Crystal record: LiAgHgTaTe4 (P222)

This crystal was modelled from Ag2CuTaTe4 (P-42m; itself a constructed crystal) by replacing 50% of the Ag by Li in an ordered pattern, then replacing Cu by Hg.

Method
We optimised the atoms and lattice with plane-wave r2SCAN in VASP, keeping the symmetry. We then ran the hybrid HSE06 (VASP) on the result. For comparison we relaxed it with PBEsol (VASP).

Computing times, on virtual CPUs of a shared Intel Xeon server
Method | k-points | One run
r2SCAN (VASP) | 6×6×6 | not given
r2SCAN (GPAW) | 6×6×6 | 3.9 min on 8 CPUs
PBEsol (VASP) | 6×6×6 | not given
HSE06 (VASP) | 6×6×6 | not given
One run is the wall time to compute the 8-atom cell from scratch, at fixed geometry with those k-points, plus any analysis of its bands, orbitals and charges, which differs between methods. HSE06 (VASP) takes its exact exchange from every second k-point along each axis.

The cell's proportions changed by 29% as it relaxed. HSE06 tends to make a metal's bands too wide and its moments too large, so a GGA is often nearer to measurement. The density of states is a broadened average over interpolated bands, and can be 20% or more from the value at the Fermi level itself.

Properties
Method | Formation energy (eV/atom) | Volume per atom (Å³) | Density of states at E_F (states/eV per atom)
r2SCAN | −0.343 | 38.46 | 0.23
HSE06 | n/a | n/a | 0.13
PBEsol | −0.208 | 36.45 | 0.24

It has no band gap in r2SCAN, and the states at the Fermi level are mainly Ta d and Hg s. It has none in HSE06 either. The machine-learned potential PET-OMAD-S has no result, as it relaxes the crystal to another structure.

Structure
data_LiAgHgTaTe4
_symmetry_space_group_name_H-M 'P222'
_symmetry_Int_Tables_number 16
_cell_length_a 6.171
_cell_length_b 6.622
_cell_length_c 7.53
_cell_angle_alpha 90
_cell_angle_beta 90
_cell_angle_gamma 90
loop_
_atom_site_label
_atom_site_fract_x
_atom_site_fract_y
_atom_site_fract_z
Hg1 0.5 0.5 0.5
Li1 0.5 0 0
Ag1 0 0.5 0
Te1 0.2703 0.2684 0.2174
Ta1 0.5 0.5 0